Relaxed structures: I4/mmm In(110) on Pm-3m MgPd(110)

4 cells of In(110) on 3 of MgPd(110), with [1-10] along [1-10]; the film is strained by −0.2% and −5.0% in the plane and +5.6% along its normal. The learned potential PET-MAD placed the film on the substrate, for up to three pairs of terminations. DFT then relaxed up to 6 Å on each side of the interface, with the rest of the substrate held and the rest of the film rigid, and the same atoms of each slab alone.

The interface (In20Mg18Pd18), relaxed in r2SCAN+rVV10:
56
Lattice="0 4.4437 0 -9.4266 0 0 0 0 38.4" pbc="T T F"
Mg -6.285 2.223 7.62
Mg -3.143 2.223 7.62
Mg 0 2.223 7.62
Pd -7.855 0.001 7.849
Pd -4.713 0.001 7.849
Pd -1.571 0.001 7.849
Pd -7.855 2.221 9.911
Pd -4.713 2.221 9.911
Pd -1.571 2.221 9.911
Mg -6.284 4.442 9.946
Mg -3.142 4.442 9.946
Mg 0 4.442 9.946
Pd -7.855 0 12.13
Pd -4.713 0 12.13
Pd -1.571 0 12.13
Mg -6.284 2.222 12.13
Mg -3.142 2.222 12.13
Mg 0 2.222 12.13
Mg -9.421 4.439 14.346
Mg -6.288 4.44 14.346
Mg -3.141 4.441 14.334
Pd -7.855 2.215 14.355
Pd -4.722 2.22 14.351
Pd -1.561 2.219 14.35
Pd -4.719 4.44 16.544
Pd -1.562 4.439 16.544
Mg -9.405 2.22 16.619
Mg -6.303 2.22 16.619
Mg -3.14 2.207 16.551
Pd -7.854 4.428 16.559
Mg -6.272 0.038 18.742
Mg -0.008 0.037 18.743
Mg -3.14 4.352 18.74
Pd -4.673 2.183 18.779
Pd -1.606 2.183 18.782
Pd -7.854 2.252 18.994
In -3.135 1.455 21.133
In -5.769 2.92 21.159
In -0.505 2.922 21.162
In -7.849 0.668 21.308
In -3.105 3.448 23.358
In -5.413 1.002 23.534
In -0.796 0.997 23.538
In -7.817 3.14 23.654
In -7.812 0.99 25.845
In -3.099 0.99 25.845
In -5.455 3.212 25.845
In -0.742 3.212 25.845
In -5.456 0.985 28.264
In -0.743 0.985 28.264
In -7.813 3.207 28.264
In -3.1 3.207 28.264
In -7.814 0.988 30.699
In -3.1 0.988 30.699
In -5.457 3.21 30.699
In -0.744 3.21 30.699

The strained slab of I4/mmm In(110) alone (In20), relaxed in r2SCAN+rVV10:
20
Lattice="0 4.4437 0 -9.4266 0 0 0 0 23.04" pbc="T T F"
In -7.8 0.952 6.667
In -3.087 0.952 6.667
In -5.444 3.173 6.667
In -0.73 3.173 6.667
In -5.443 0.95 9.102
In -0.73 0.95 9.102
In -7.8 3.172 9.102
In -3.086 3.172 9.102
In -7.797 0.951 11.518
In -3.084 0.951 11.518
In -5.441 3.173 11.518
In -0.727 3.173 11.518
In -5.442 0.946 13.938
In -0.729 0.946 13.938
In -7.798 3.167 13.938
In -3.085 3.167 13.938
In -7.799 0.949 16.373
In -3.086 0.949 16.373
In -5.442 3.171 16.373
In -0.729 3.171 16.373
